Relaxed point defects in Pb2SeCl2 (P-3m1)

Each is one defect in a periodic cell, named by the atoms that it adds and removes. Nearby atoms may have rearranged, and its site needn't be the most stable one. Unless it was free, the lattice is the bulk crystal's, which may come from another functional.

One interstitial H atom (Cl20HPb20Se10, charge +1), relaxed in r2SCAN+rVV10:
51
Lattice="-6.6163 -3.8199 -8.7207 -6.6163 -3.8199 8.7207 -8.8217 7.6398 0" pbc="T T T"
Pb -13.218 2.538 -7.064
Pb -10.958 -1.201 -6.869
Cl -11.048 1.385 -5.557
Cl -4.71 -2.499 -5.473
Cl -8.647 -2.375 -5.541
Cl -15.297 1.334 -5.507
H -5.501 -1.821 -4.33
Cl -8.786 -4.975 -3.213
Cl -15.456 -1.195 -3.229
Cl -10.945 -1.161 -3.166
Cl -6.292 -1.164 -3.177
Cl -8.711 2.527 -3.102
Cl -13.12 2.711 -3.051
Pb -11.03 -6.357 -1.907
Pb -13.216 -2.468 -1.908
Pb -15.392 1.35 -1.813
Pb -8.835 -2.51 -1.73
Pb -10.963 1.327 -1.677
Pb -8.867 5.079 -1.738
Pb -6.603 1.371 -1.549
Pb -13.097 5.068 -1.411
Se -15.517 -3.788 -0.153
Se -10.97 -3.758 -0.145
Se -17.658 0.033 -0.135
Se -13.228 0.027 -0.03
Se -6.679 -3.841 0.103
Se -8.818 0.007 0.128
Se -6.603 3.861 0.066
Se -4.364 0.046 0.175
Se -10.96 3.822 0.202
Pb -13.345 -4.995 1.444
Pb -8.806 -5.082 1.695
Pb -15.479 -1.257 1.653
Pb -11.077 -1.317 1.768
Pb -6.637 -1.273 1.915
Pb -2.14 -1.198 1.917
Pb -13.264 2.484 1.882
Pb -8.812 2.526 1.969
Cl -13.348 -2.625 3.06
Cl -8.899 -2.637 3.198
Cl -15.549 1.211 3.156
Cl -11.058 1.196 3.232
Cl -13.203 5.069 3.206
Cl -6.529 1.289 3.252
Cl -6.689 -1.252 5.534
Cl -13.345 2.53 5.5
Cl -11.145 -1.321 5.562
Cl -17.757 2.427 5.602
Pb -11.063 1.311 6.816
Pb -8.895 -2.59 6.897
Se -6.64 -3.823 8.647

One interstitial H atom (Cl20HPb20Se10, charge -1), loosely relaxed in r2SCAN+rVV10:
51
Lattice="-6.6163 -3.8199 -8.7207 -6.6163 -3.8199 8.7207 -8.8217 7.6398 0" pbc="T T T"
Pb -11.224 -1.243 -7.045
Pb -13.25 2.565 -6.887
Pb -6.588 -1.83 -6.261
H -6.76 -3.793 -5.629
Cl -15.238 0.828 -5.505
Cl -11.123 1.212 -5.506
Cl -12.803 5.054 -5.457
Cl -9.263 -2.43 -5.392
Cl -6.559 -1.29 -3.334
Cl -17.574 2.428 -3.315
Cl -13.318 2.585 -3.175
Cl -8.894 2.617 -3.236
Cl -11.297 -1.312 -3.051
Cl -15.354 -1.393 -3.044
Pb -8.954 -2.581 -1.875
Pb -6.547 1.318 -1.883
Pb -4.306 -2.474 -1.76
Pb -11.062 1.337 -1.815
Pb -8.822 5.169 -1.811
Pb -15.389 1.205 -1.735
Pb -19.857 1.26 -1.697
Pb -13.284 -2.632 -1.495
Se -6.57 -3.789 -0.161
Se -8.808 -0.072 -0.236
Se -4.494 0.06 -0.077
Se -11.032 3.846 -0.072
Se -6.702 3.859 -0.094
Se -10.896 -3.822 0.008
Se -22.018 0.005 0.006
Se -17.647 0.005 0.076
Se -13.273 0.029 0.059
Se -15.554 -3.789 0.2
Pb -8.877 2.406 1.536
Pb -6.584 -1.259 1.635
Pb -8.682 -4.996 1.677
Pb -10.999 -1.303 1.72
Pb -13.201 2.643 1.73
Pb -15.421 -1.279 1.919
Pb -10.575 6.483 2.352
Cl -13.136 -2.504 3.138
Cl -8.801 -2.489 3.12
Cl -4.491 -2.491 3.106
Cl -6.795 1.186 3.101
Cl -11.022 1.295 3.109
Cl -15.384 1.369 3.188
Cl -8.755 -4.857 5.606
Cl -10.899 -1.193 5.562
Cl -6.608 -1.224 5.641
Cl -13.177 2.617 5.574
Pb -8.792 -2.448 7.138
Pb -10.97 1.284 7.066
